Relaxed structures from a DFT study of an adlayer of SiCl on Ir(111)

They can include metastable forms and reference structures, such as a clean host or a free molecule. Learned potentials proposed many of the starting structures, and made any amorphous part.

A slab (Cl4Ir96Si4), relaxed in rev-vdW-DF2 with the first 64 atoms held:
104
Lattice="10.9144 0 0 -5.4572 9.4522 0 0 0 30" pbc="T T F"
Ir 1.364 0.788 6
Ir 4.093 0.788 6
Ir 6.822 0.788 6
Ir 9.55 0.788 6
Ir 0 3.151 6
Ir 2.729 3.151 6
Ir 5.457 3.151 6
Ir 8.186 3.151 6
Ir -1.364 5.514 6
Ir 1.364 5.514 6
Ir 4.093 5.514 6
Ir 6.822 5.514 6
Ir -2.729 7.877 6
Ir 0 7.877 6
Ir 2.729 7.877 6
Ir 5.457 7.877 6
Ir 0 0 8.228
Ir 2.729 0 8.228
Ir 5.457 0 8.228
Ir 8.186 0 8.228
Ir -1.364 2.363 8.228
Ir 1.364 2.363 8.228
Ir 4.093 2.363 8.228
Ir 6.822 2.363 8.228
Ir -2.729 4.726 8.228
Ir 0 4.726 8.228
Ir 2.729 4.726 8.228
Ir 5.457 4.726 8.228
Ir -4.093 7.089 8.228
Ir -1.364 7.089 8.228
Ir 1.364 7.089 8.228
Ir 4.093 7.089 8.228
Ir 0 1.575 10.456
Ir 2.729 1.575 10.456
Ir 5.457 1.575 10.456
Ir 8.186 1.575 10.456
Ir -1.364 3.938 10.456
Ir 1.364 3.938 10.456
Ir 4.093 3.938 10.456
Ir 6.822 3.938 10.456
Ir -2.729 6.301 10.456
Ir 0 6.301 10.456
Ir 2.729 6.301 10.456
Ir 5.457 6.301 10.456
Ir -4.093 8.665 10.456
Ir -1.364 8.665 10.456
Ir 1.364 8.665 10.456
Ir 4.093 8.665 10.456
Ir 1.364 0.788 12.684
Ir 4.093 0.788 12.684
Ir 6.822 0.788 12.684
Ir 9.55 0.788 12.684
Ir 0 3.151 12.684
Ir 2.729 3.151 12.684
Ir 5.457 3.151 12.684
Ir 8.186 3.151 12.684
Ir -1.364 5.514 12.684
Ir 1.364 5.514 12.684
Ir 4.093 5.514 12.684
Ir 6.822 5.514 12.684
Ir -2.729 7.877 12.684
Ir 0 7.877 12.684
Ir 2.729 7.877 12.684
Ir 5.457 7.877 12.684
Ir -1.36 2.37 14.896
Ir 1.369 2.361 14.933
Ir 4.097 2.37 14.896
Ir 6.826 2.361 14.933
Ir -2.711 4.716 14.903
Ir -0.003 4.719 14.896
Ir 2.747 4.716 14.903
Ir 5.454 4.719 14.896
Ir -4.088 7.096 14.896
Ir -1.36 7.087 14.933
Ir 1.369 7.096 14.896
Ir 4.097 7.087 14.933
Ir -5.439 9.442 14.903
Ir -2.732 9.445 14.896
Ir 0.018 9.442 14.903
Ir 2.725 9.445 14.896
Ir -1.353 3.932 17.064
Ir 4.104 3.932 17.064
Ir -4.081 8.658 17.065
Ir 1.376 8.658 17.064
Ir -0.039 1.54 17.154
Ir 2.795 1.537 17.156
Ir 5.419 1.54 17.154
Ir 8.252 1.537 17.156
Ir 1.375 3.989 17.154
Ir 6.833 3.989 17.154
Ir -2.767 6.266 17.154
Ir 0.067 6.263 17.156
Ir 2.69 6.266 17.154
Ir 5.524 6.263 17.156
Ir -1.353 8.716 17.154
Ir 4.104 8.716 17.154
Si 1.382 2.353 18.817
Si 6.839 2.353 18.817
Si -1.347 7.079 18.817
Si 4.11 7.079 18.817
Cl 1.384 2.351 20.861
Cl 6.84 2.351 20.861
Cl -1.345 7.079 20.861
Cl 4.111 7.078 20.861

A slab (Cl4Ir96Si4), relaxed in rev-vdW-DF2 with the first 64 atoms held:
104
Lattice="10.9144 0 0 -5.4572 9.4522 0 0 0 30" pbc="T T F"
Ir 1.364 0.788 6
Ir 4.093 0.788 6
Ir 6.822 0.788 6
Ir 9.55 0.788 6
Ir 0 3.151 6
Ir 2.729 3.151 6
Ir 5.457 3.151 6
Ir 8.186 3.151 6
Ir -1.364 5.514 6
Ir 1.364 5.514 6
Ir 4.093 5.514 6
Ir 6.822 5.514 6
Ir -2.729 7.877 6
Ir 0 7.877 6
Ir 2.729 7.877 6
Ir 5.457 7.877 6
Ir 0 0 8.228
Ir 2.729 0 8.228
Ir 5.457 0 8.228
Ir 8.186 0 8.228
Ir -1.364 2.363 8.228
Ir 1.364 2.363 8.228
Ir 4.093 2.363 8.228
Ir 6.822 2.363 8.228
Ir -2.729 4.726 8.228
Ir 0 4.726 8.228
Ir 2.729 4.726 8.228
Ir 5.457 4.726 8.228
Ir -4.093 7.089 8.228
Ir -1.364 7.089 8.228
Ir 1.364 7.089 8.228
Ir 4.093 7.089 8.228
Ir 0 1.575 10.456
Ir 2.729 1.575 10.456
Ir 5.457 1.575 10.456
Ir 8.186 1.575 10.456
Ir -1.364 3.938 10.456
Ir 1.364 3.938 10.456
Ir 4.093 3.938 10.456
Ir 6.822 3.938 10.456
Ir -2.729 6.301 10.456
Ir 0 6.301 10.456
Ir 2.729 6.301 10.456
Ir 5.457 6.301 10.456
Ir -4.093 8.665 10.456
Ir -1.364 8.665 10.456
Ir 1.364 8.665 10.456
Ir 4.093 8.665 10.456
Ir 1.364 0.788 12.684
Ir 4.093 0.788 12.684
Ir 6.822 0.788 12.684
Ir 9.55 0.788 12.684
Ir 0 3.151 12.684
Ir 2.729 3.151 12.684
Ir 5.457 3.151 12.684
Ir 8.186 3.151 12.684
Ir -1.364 5.514 12.684
Ir 1.364 5.514 12.684
Ir 4.093 5.514 12.684
Ir 6.822 5.514 12.684
Ir -2.729 7.877 12.684
Ir 0 7.877 12.684
Ir 2.729 7.877 12.684
Ir 5.457 7.877 12.684
Ir 0.027 0.001 14.887
Ir 2.75 0.007 14.934
Ir 5.452 0.003 14.942
Ir 8.172 -0.001 14.881
Ir 4.098 2.341 14.934
Ir -1.36 2.369 14.907
Ir 1.367 2.361 14.907
Ir 6.824 2.358 14.911
Ir -2.713 4.717 14.915
Ir -0.003 4.72 14.907
Ir 2.741 4.703 14.887
Ir 5.452 4.705 14.884
Ir -4.077 7.104 14.884
Ir -1.359 7.089 14.911
Ir 1.358 7.101 14.881
Ir 4.096 7.088 14.901
Ir -0.042 1.523 17.131
Ir 8.259 1.513 17.135
Ir -1.358 3.935 17.078
Ir 1.389 4.001 17.131
Ir 4.101 3.99 17.068
Ir 6.81 4.005 17.13
Ir -2.792 6.278 17.13
Ir 0.091 6.269 17.135
Ir 2.753 6.299 17.074
Ir 5.459 6.301 17.07
Ir -4.133 8.632 17.068
Ir 1.434 8.624 17.069
Ir 4.107 8.644 17.074
Ir 2.722 1.579 17.3
Ir 5.49 1.573 17.292
Ir -1.346 8.637 17.292
Si 1.173 2.473 18.85
Si 7.044 2.473 18.841
Si -1.349 6.842 18.841
Si 4.105 0.781 18.973
Cl 0.981 2.584 20.881
Cl 7.232 2.587 20.873
Cl -1.353 6.622 20.873
Cl 4.106 0.78 21.009

A slab (Cl4Ir96Si4), relaxed in rev-vdW-DF2 with the first 64 atoms held:
104
Lattice="10.9144 0 0 -5.4572 9.4522 0 0 0 30" pbc="T T F"
Ir 1.364 0.788 6
Ir 4.093 0.788 6
Ir 6.822 0.788 6
Ir 9.55 0.788 6
Ir 0 3.151 6
Ir 2.729 3.151 6
Ir 5.457 3.151 6
Ir 8.186 3.151 6
Ir -1.364 5.514 6
Ir 1.364 5.514 6
Ir 4.093 5.514 6
Ir 6.822 5.514 6
Ir -2.729 7.877 6
Ir 0 7.877 6
Ir 2.729 7.877 6
Ir 5.457 7.877 6
Ir 0 0 8.228
Ir 2.729 0 8.228
Ir 5.457 0 8.228
Ir 8.186 0 8.228
Ir -1.364 2.363 8.228
Ir 1.364 2.363 8.228
Ir 4.093 2.363 8.228
Ir 6.822 2.363 8.228
Ir -2.729 4.726 8.228
Ir 0 4.726 8.228
Ir 2.729 4.726 8.228
Ir 5.457 4.726 8.228
Ir -4.093 7.089 8.228
Ir -1.364 7.089 8.228
Ir 1.364 7.089 8.228
Ir 4.093 7.089 8.228
Ir 0 1.575 10.456
Ir 2.729 1.575 10.456
Ir 5.457 1.575 10.456
Ir 8.186 1.575 10.456
Ir -1.364 3.938 10.456
Ir 1.364 3.938 10.456
Ir 4.093 3.938 10.456
Ir 6.822 3.938 10.456
Ir -2.729 6.301 10.456
Ir 0 6.301 10.456
Ir 2.729 6.301 10.456
Ir 5.457 6.301 10.456
Ir -4.093 8.665 10.456
Ir -1.364 8.665 10.456
Ir 1.364 8.665 10.456
Ir 4.093 8.665 10.456
Ir 1.364 0.788 12.684
Ir 4.093 0.788 12.684
Ir 6.822 0.788 12.684
Ir 9.55 0.788 12.684
Ir 0 3.151 12.684
Ir 2.729 3.151 12.684
Ir 5.457 3.151 12.684
Ir 8.186 3.151 12.684
Ir -1.364 5.514 12.684
Ir 1.364 5.514 12.684
Ir 4.093 5.514 12.684
Ir 6.822 5.514 12.684
Ir -2.729 7.877 12.684
Ir 0 7.877 12.684
Ir 2.729 7.877 12.684
Ir 5.457 7.877 12.684
Ir 5.46 0.004 14.895
Ir -1.346 2.353 14.912
Ir 1.367 2.367 14.895
Ir 4.1 2.359 14.92
Ir 6.82 2.359 14.895
Ir -2.726 4.73 14.895
Ir 0.007 4.722 14.92
Ir 2.727 4.722 14.895
Ir 5.475 4.715 14.912
Ir -4.086 7.085 14.92
Ir -1.366 7.085 14.895
Ir 1.383 7.079 14.912
Ir 4.096 7.093 14.895
Ir -2.71 9.442 14.913
Ir 2.736 9.448 14.919
Ir 5.456 9.448 14.895
Ir 0.028 1.559 17.069
Ir 6.85 3.922 17.069
Ir 2.757 6.285 17.069
Ir -1.336 8.648 17.069
Ir 2.682 1.539 17.155
Ir 5.515 1.542 17.155
Ir 8.194 1.634 17.155
Ir -1.411 3.902 17.155
Ir 1.422 3.905 17.154
Ir 4.101 3.997 17.155
Ir -2.671 6.268 17.154
Ir 5.41 6.265 17.155
Ir 0.008 6.36 17.155
Ir 1.317 8.628 17.155
Ir 4.15 8.631 17.154
Ir -4.085 8.723 17.155
Si 4.097 2.361 18.815
Si 0.004 4.723 18.815
Si -4.089 7.087 18.815
Si 2.732 9.45 18.815
Cl 4.113 2.351 20.858
Cl 0.021 4.713 20.858
Cl -4.074 7.077 20.858
Cl 2.749 9.44 20.858

A slab (Cl4Ir96Si4), relaxed in rev-vdW-DF2 with the first 64 atoms held:
104
Lattice="10.9144 0 0 -5.4572 9.4522 0 0 0 30" pbc="T T F"
Ir 1.364 0.788 6
Ir 4.093 0.788 6
Ir 6.822 0.788 6
Ir 9.55 0.788 6
Ir 0 3.151 6
Ir 2.729 3.151 6
Ir 5.457 3.151 6
Ir 8.186 3.151 6
Ir -1.364 5.514 6
Ir 1.364 5.514 6
Ir 4.093 5.514 6
Ir 6.822 5.514 6
Ir -2.729 7.877 6
Ir 0 7.877 6
Ir 2.729 7.877 6
Ir 5.457 7.877 6
Ir 0 0 8.228
Ir 2.729 0 8.228
Ir 5.457 0 8.228
Ir 8.186 0 8.228
Ir -1.364 2.363 8.228
Ir 1.364 2.363 8.228
Ir 4.093 2.363 8.228
Ir 6.822 2.363 8.228
Ir -2.729 4.726 8.228
Ir 0 4.726 8.228
Ir 2.729 4.726 8.228
Ir 5.457 4.726 8.228
Ir -4.093 7.089 8.228
Ir -1.364 7.089 8.228
Ir 1.364 7.089 8.228
Ir 4.093 7.089 8.228
Ir 0 1.575 10.456
Ir 2.729 1.575 10.456
Ir 5.457 1.575 10.456
Ir 8.186 1.575 10.456
Ir -1.364 3.938 10.456
Ir 1.364 3.938 10.456
Ir 4.093 3.938 10.456
Ir 6.822 3.938 10.456
Ir -2.729 6.301 10.456
Ir 0 6.301 10.456
Ir 2.729 6.301 10.456
Ir 5.457 6.301 10.456
Ir -4.093 8.665 10.456
Ir -1.364 8.665 10.456
Ir 1.364 8.665 10.456
Ir 4.093 8.665 10.456
Ir 1.364 0.788 12.684
Ir 4.093 0.788 12.684
Ir 6.822 0.788 12.684
Ir 9.55 0.788 12.684
Ir 0 3.151 12.684
Ir 2.729 3.151 12.684
Ir 5.457 3.151 12.684
Ir 8.186 3.151 12.684
Ir -1.364 5.514 12.684
Ir 1.364 5.514 12.684
Ir 4.093 5.514 12.684
Ir 6.822 5.514 12.684
Ir -2.729 7.877 12.684
Ir 0 7.877 12.684
Ir 2.729 7.877 12.684
Ir 5.457 7.877 12.684
Ir 8.178 0 14.896
Ir -1.369 2.378 14.884
Ir 1.384 2.368 14.897
Ir 4.103 2.378 14.887
Ir 6.821 2.365 14.906
Ir -0.003 4.731 14.894
Ir 2.743 4.724 14.908
Ir 5.469 4.722 14.922
Ir 8.185 4.726 14.947
Ir -4.08 7.066 14.915
Ir -1.358 7.083 14.916
Ir 1.362 7.081 14.906
Ir 4.09 7.076 14.885
Ir -5.449 9.443 14.895
Ir -2.726 9.441 14.892
Ir 0.013 9.446 14.913
Ir 2.738 1.547 17.067
Ir 5.407 1.545 17.135
Ir 8.287 1.519 17.142
Ir 0.021 1.563 17.074
Ir -1.31 3.891 17.073
Ir 1.314 3.883 17.148
Ir 4.118 3.896 17.146
Ir 0.066 6.263 17.138
Ir 2.749 6.372 17.137
Ir 5.443 6.352 17.145
Ir -4.105 8.705 17.073
Ir -1.366 8.725 17.137
Ir 1.401 8.659 17.076
Ir 4.115 8.658 17.07
Ir 6.85 3.922 17.29
Ir -2.71 6.298 17.291
Si 6.853 2.141 18.842
Si 2.71 4.74 18.805
Si 6.691 5.583 18.922
Si -1.179 7.183 18.851
Cl 6.839 1.973 20.878
Cl 2.698 4.745 20.852
Cl -1.007 7.251 20.886
Cl 6.556 5.662 20.955

A slab (Cl5Ir96Si5), relaxed in rev-vdW-DF2 with the first 64 atoms held:
106
Lattice="10.9144 0 0 -5.4572 9.4522 0 0 0 30" pbc="T T F"
Ir 1.364 0.788 6
Ir 4.093 0.788 6
Ir 6.822 0.788 6
Ir 9.55 0.788 6
Ir 0 3.151 6
Ir 2.729 3.151 6
Ir 5.457 3.151 6
Ir 8.186 3.151 6
Ir -1.364 5.514 6
Ir 1.364 5.514 6
Ir 4.093 5.514 6
Ir 6.822 5.514 6
Ir -2.729 7.877 6
Ir 0 7.877 6
Ir 2.729 7.877 6
Ir 5.457 7.877 6
Ir 0 0 8.228
Ir 2.729 0 8.228
Ir 5.457 0 8.228
Ir 8.186 0 8.228
Ir -1.364 2.363 8.228
Ir 1.364 2.363 8.228
Ir 4.093 2.363 8.228
Ir 6.822 2.363 8.228
Ir -2.729 4.726 8.228
Ir 0 4.726 8.228
Ir 2.729 4.726 8.228
Ir 5.457 4.726 8.228
Ir -4.093 7.089 8.228
Ir -1.364 7.089 8.228
Ir 1.364 7.089 8.228
Ir 4.093 7.089 8.228
Ir 0 1.575 10.456
Ir 2.729 1.575 10.456
Ir 5.457 1.575 10.456
Ir 8.186 1.575 10.456
Ir -1.364 3.938 10.456
Ir 1.364 3.938 10.456
Ir 4.093 3.938 10.456
Ir 6.822 3.938 10.456
Ir -2.729 6.301 10.456
Ir 0 6.301 10.456
Ir 2.729 6.301 10.456
Ir 5.457 6.301 10.456
Ir -4.093 8.665 10.456
Ir -1.364 8.665 10.456
Ir 1.364 8.665 10.456
Ir 4.093 8.665 10.456
Ir 1.364 0.788 12.684
Ir 4.093 0.788 12.684
Ir 6.822 0.788 12.684
Ir 9.55 0.788 12.684
Ir 0 3.151 12.684
Ir 2.729 3.151 12.684
Ir 5.457 3.151 12.684
Ir 8.186 3.151 12.684
Ir -1.364 5.514 12.684
Ir 1.364 5.514 12.684
Ir 4.093 5.514 12.684
Ir 6.822 5.514 12.684
Ir -2.729 7.877 12.684
Ir 0 7.877 12.684
Ir 2.729 7.877 12.684
Ir 5.457 7.877 12.684
Ir 2.743 0.004 14.934
Ir 5.455 0.001 14.943
Ir 4.096 2.348 14.934
Ir -1.36 2.366 14.898
Ir 1.367 2.362 14.912
Ir 6.824 2.359 14.915
Ir -2.714 4.718 14.905
Ir -0.001 4.72 14.898
Ir 2.754 4.712 14.891
Ir 5.446 4.715 14.886
Ir -4.089 7.104 14.886
Ir -1.36 7.088 14.915
Ir 1.368 7.105 14.884
Ir 4.096 7.087 14.917
Ir -5.433 9.437 14.891
Ir 2.716 9.441 14.884
Ir -0.04 1.535 17.129
Ir 8.253 1.531 17.132
Ir -1.355 3.933 17.07
Ir 1.379 3.993 17.129
Ir 4.103 3.964 17.064
Ir 6.826 3.991 17.128
Ir -2.772 6.271 17.128
Ir 0.071 6.265 17.132
Ir 2.69 6.266 17.149
Ir -4.111 8.643 17.065
Ir 1.407 8.64 17.067
Ir 4.104 8.715 17.149
Ir 5.525 6.262 17.152
Ir 2.719 1.581 17.305
Ir 5.486 1.574 17.295
Ir -1.349 8.64 17.294
Si 7.036 2.469 18.85
Si -1.349 6.851 18.85
Si 4.11 7.079 18.81
Si 1.171 2.474 18.855
Si 4.102 0.781 18.977
Cl 0.975 2.585 20.887
Cl 7.23 2.581 20.882
Cl -1.351 6.626 20.882
Cl 4.11 7.079 20.857
Cl 4.102 0.779 21.015

A slab (Cl5Ir96Si5), relaxed in rev-vdW-DF2 with the first 64 atoms held:
106
Lattice="10.9144 0 0 -5.4572 9.4522 0 0 0 30" pbc="T T F"
Ir 1.364 0.788 6
Ir 4.093 0.788 6
Ir 6.822 0.788 6
Ir 9.55 0.788 6
Ir 0 3.151 6
Ir 2.729 3.151 6
Ir 5.457 3.151 6
Ir 8.186 3.151 6
Ir -1.364 5.514 6
Ir 1.364 5.514 6
Ir 4.093 5.514 6
Ir 6.822 5.514 6
Ir -2.729 7.877 6
Ir 0 7.877 6
Ir 2.729 7.877 6
Ir 5.457 7.877 6
Ir 0 0 8.228
Ir 2.729 0 8.228
Ir 5.457 0 8.228
Ir 8.186 0 8.228
Ir -1.364 2.363 8.228
Ir 1.364 2.363 8.228
Ir 4.093 2.363 8.228
Ir 6.822 2.363 8.228
Ir -2.729 4.726 8.228
Ir 0 4.726 8.228
Ir 2.729 4.726 8.228
Ir 5.457 4.726 8.228
Ir -4.093 7.089 8.228
Ir -1.364 7.089 8.228
Ir 1.364 7.089 8.228
Ir 4.093 7.089 8.228
Ir 0 1.575 10.456
Ir 2.729 1.575 10.456
Ir 5.457 1.575 10.456
Ir 8.186 1.575 10.456
Ir -1.364 3.938 10.456
Ir 1.364 3.938 10.456
Ir 4.093 3.938 10.456
Ir 6.822 3.938 10.456
Ir -2.729 6.301 10.456
Ir 0 6.301 10.456
Ir 2.729 6.301 10.456
Ir 5.457 6.301 10.456
Ir -4.093 8.665 10.456
Ir -1.364 8.665 10.456
Ir 1.364 8.665 10.456
Ir 4.093 8.665 10.456
Ir 1.364 0.788 12.684
Ir 4.093 0.788 12.684
Ir 6.822 0.788 12.684
Ir 9.55 0.788 12.684
Ir 0 3.151 12.684
Ir 2.729 3.151 12.684
Ir 5.457 3.151 12.684
Ir 8.186 3.151 12.684
Ir -1.364 5.514 12.684
Ir 1.364 5.514 12.684
Ir 4.093 5.514 12.684
Ir 6.822 5.514 12.684
Ir -2.729 7.877 12.684
Ir 0 7.877 12.684
Ir 2.729 7.877 12.684
Ir 5.457 7.877 12.684
Ir 8.183 0.004 14.947
Ir 1.361 2.377 14.883
Ir 4.102 2.373 14.874
Ir 6.834 2.362 14.919
Ir 9.548 2.364 14.903
Ir -2.721 4.715 14.919
Ir -0.005 4.727 14.947
Ir 2.729 4.73 14.893
Ir 5.473 4.717 14.902
Ir -1.347 7.074 14.914
Ir 1.371 7.085 14.91
Ir 4.09 7.087 14.893
Ir 6.818 7.076 14.874
Ir -2.715 9.444 14.887
Ir 0.021 9.445 14.914
Ir 5.443 9.448 14.883
Ir 0.104 1.515 17.122
Ir 2.747 1.563 17.06
Ir 5.403 1.567 17.134
Ir 1.42 3.89 17.073
Ir 4.043 3.887 17.129
Ir 6.844 3.926 17.142
Ir 2.797 6.262 17.117
Ir -2.749 6.352 17.134
Ir 5.477 6.37 17.129
Ir 4.163 8.64 17.073
Ir -4.073 8.655 17.06
Ir -1.404 8.687 17.072
Ir 8.207 1.552 17.276
Ir -1.334 3.932 17.276
Ir 0.01 6.287 17.278
Ir 1.382 8.663 17.278
Si 5.423 4.746 18.802
Si 6.675 0.881 18.912
Si -1.155 2.242 18.884
Si -1.518 5.594 18.912
Si 1.55 6.982 18.891
Cl 6.507 0.979 20.943
Cl -0.974 2.138 20.916
Cl 5.381 4.77 20.851
Cl -1.687 5.69 20.944
Cl 1.754 6.864 20.921

A slab (Cl5Ir96Si5), relaxed in rev-vdW-DF2 with the first 64 atoms held:
106
Lattice="10.9144 0 0 -5.4572 9.4522 0 0 0 30" pbc="T T F"
Ir 1.364 0.788 6
Ir 4.093 0.788 6
Ir 6.822 0.788 6
Ir 9.55 0.788 6
Ir 0 3.151 6
Ir 2.729 3.151 6
Ir 5.457 3.151 6
Ir 8.186 3.151 6
Ir -1.364 5.514 6
Ir 1.364 5.514 6
Ir 4.093 5.514 6
Ir 6.822 5.514 6
Ir -2.729 7.877 6
Ir 0 7.877 6
Ir 2.729 7.877 6
Ir 5.457 7.877 6
Ir 0 0 8.228
Ir 2.729 0 8.228
Ir 5.457 0 8.228
Ir 8.186 0 8.228
Ir -1.364 2.363 8.228
Ir 1.364 2.363 8.228
Ir 4.093 2.363 8.228
Ir 6.822 2.363 8.228
Ir -2.729 4.726 8.228
Ir 0 4.726 8.228
Ir 2.729 4.726 8.228
Ir 5.457 4.726 8.228
Ir -4.093 7.089 8.228
Ir -1.364 7.089 8.228
Ir 1.364 7.089 8.228
Ir 4.093 7.089 8.228
Ir 0 1.575 10.456
Ir 2.729 1.575 10.456
Ir 5.457 1.575 10.456
Ir 8.186 1.575 10.456
Ir -1.364 3.938 10.456
Ir 1.364 3.938 10.456
Ir 4.093 3.938 10.456
Ir 6.822 3.938 10.456
Ir -2.729 6.301 10.456
Ir 0 6.301 10.456
Ir 2.729 6.301 10.456
Ir 5.457 6.301 10.456
Ir -4.093 8.665 10.456
Ir -1.364 8.665 10.456
Ir 1.364 8.665 10.456
Ir 4.093 8.665 10.456
Ir 1.364 0.788 12.684
Ir 4.093 0.788 12.684
Ir 6.822 0.788 12.684
Ir 9.55 0.788 12.684
Ir 0 3.151 12.684
Ir 2.729 3.151 12.684
Ir 5.457 3.151 12.684
Ir 8.186 3.151 12.684
Ir -1.364 5.514 12.684
Ir 1.364 5.514 12.684
Ir 4.093 5.514 12.684
Ir 6.822 5.514 12.684
Ir -2.729 7.877 12.684
Ir 0 7.877 12.684
Ir 2.729 7.877 12.684
Ir 5.457 7.877 12.684
Ir -0.001 0.001 14.946
Ir 2.724 0.001 14.886
Ir 8.196 0 14.922
Ir -1.359 2.354 14.922
Ir 1.368 2.359 14.909
Ir 4.092 2.357 14.899
Ir 6.832 2.357 14.892
Ir -2.721 4.717 14.912
Ir -0.007 4.717 14.89
Ir 2.742 4.718 14.914
Ir 5.462 4.73 14.899
Ir -1.346 7.079 14.901
Ir 1.369 7.1 14.89
Ir 4.098 7.088 14.909
Ir 6.818 7.092 14.886
Ir 0.012 9.451 14.912
Ir 2.79 1.538 17.137
Ir 5.466 1.633 17.139
Ir 8.169 1.585 17.132
Ir -1.314 3.941 17.149
Ir 4.12 3.923 17.075
Ir 6.776 3.902 17.139
Ir 1.369 3.995 17.136
Ir 0.031 6.284 17.059
Ir 2.682 6.269 17.136
Ir 5.52 6.266 17.137
Ir -2.717 6.361 17.147
Ir -4.039 8.633 17.07
Ir -1.41 8.624 17.147
Ir 1.388 8.62 17.149
Ir 0.025 1.562 17.294
Ir 4.117 8.649 17.294
Si 5.442 0.01 18.814
Si 8.17 4.734 18.814
Si 9.424 0.86 18.925
Si 1.55 2.458 18.855
Si 4.103 6.881 18.855
Cl 5.422 0.02 20.86
Cl 1.709 2.537 20.891
Cl 8.151 4.747 20.86
Cl 4.115 6.704 20.891
Cl 9.287 0.94 20.958

A slab (Cl5Ir96Si5), relaxed in rev-vdW-DF2 with the first 64 atoms held:
106
Lattice="10.9144 0 0 -5.4572 9.4522 0 0 0 30" pbc="T T F"
Ir 1.364 0.788 6
Ir 4.093 0.788 6
Ir 6.822 0.788 6
Ir 9.55 0.788 6
Ir 0 3.151 6
Ir 2.729 3.151 6
Ir 5.457 3.151 6
Ir 8.186 3.151 6
Ir -1.364 5.514 6
Ir 1.364 5.514 6
Ir 4.093 5.514 6
Ir 6.822 5.514 6
Ir -2.729 7.877 6
Ir 0 7.877 6
Ir 2.729 7.877 6
Ir 5.457 7.877 6
Ir 0 0 8.228
Ir 2.729 0 8.228
Ir 5.457 0 8.228
Ir 8.186 0 8.228
Ir -1.364 2.363 8.228
Ir 1.364 2.363 8.228
Ir 4.093 2.363 8.228
Ir 6.822 2.363 8.228
Ir -2.729 4.726 8.228
Ir 0 4.726 8.228
Ir 2.729 4.726 8.228
Ir 5.457 4.726 8.228
Ir -4.093 7.089 8.228
Ir -1.364 7.089 8.228
Ir 1.364 7.089 8.228
Ir 4.093 7.089 8.228
Ir 0 1.575 10.456
Ir 2.729 1.575 10.456
Ir 5.457 1.575 10.456
Ir 8.186 1.575 10.456
Ir -1.364 3.938 10.456
Ir 1.364 3.938 10.456
Ir 4.093 3.938 10.456
Ir 6.822 3.938 10.456
Ir -2.729 6.301 10.456
Ir 0 6.301 10.456
Ir 2.729 6.301 10.456
Ir 5.457 6.301 10.456
Ir -4.093 8.665 10.456
Ir -1.364 8.665 10.456
Ir 1.364 8.665 10.456
Ir 4.093 8.665 10.456
Ir 1.364 0.788 12.684
Ir 4.093 0.788 12.684
Ir 6.822 0.788 12.684
Ir 9.55 0.788 12.684
Ir 0 3.151 12.684
Ir 2.729 3.151 12.684
Ir 5.457 3.151 12.684
Ir 8.186 3.151 12.684
Ir -1.364 5.514 12.684
Ir 1.364 5.514 12.684
Ir 4.093 5.514 12.684
Ir 6.822 5.514 12.684
Ir -2.729 7.877 12.684
Ir 0 7.877 12.684
Ir 2.729 7.877 12.684
Ir 5.457 7.877 12.684
Ir 2.735 0.007 14.911
Ir 5.46 0.014 14.924
Ir -1.363 2.371 14.891
Ir 1.365 2.358 14.905
Ir 4.098 2.356 14.937
Ir 6.828 2.359 14.909
Ir -0.002 4.713 14.889
Ir 2.762 4.707 14.891
Ir 5.465 4.726 14.937
Ir 8.175 4.717 14.924
Ir -1.351 7.082 14.866
Ir 1.374 7.098 14.889
Ir 4.097 7.091 14.905
Ir 6.818 7.08 14.911
Ir -5.427 9.435 14.891
Ir 2.722 9.446 14.891
Ir -0.048 1.542 17.13
Ir 8.241 1.544 17.113
Ir -1.332 3.946 17.076
Ir 1.358 4.013 17.137
Ir 4.067 3.953 17.075
Ir -2.665 6.32 17.123
Ir -0.002 6.303 17.056
Ir 2.661 6.269 17.137
Ir -1.348 8.6 17.123
Ir 1.374 8.633 17.076
Ir -4.095 8.666 17.069
Ir 4.098 8.723 17.13
Ir 2.72 1.581 17.307
Ir 5.451 1.562 17.292
Ir 6.83 3.951 17.292
Ir 5.448 6.306 17.307
Si 4.064 0.581 18.918
Si 6.997 2.262 18.895
Si 1.182 2.473 18.852
Si 6.986 5.642 18.918
Si 3.907 7.192 18.852
Cl 4.033 0.38 20.949
Cl 7.201 2.144 20.925
Cl 1.035 2.562 20.89
Cl 7.144 5.77 20.949
Cl 3.756 7.275 20.89
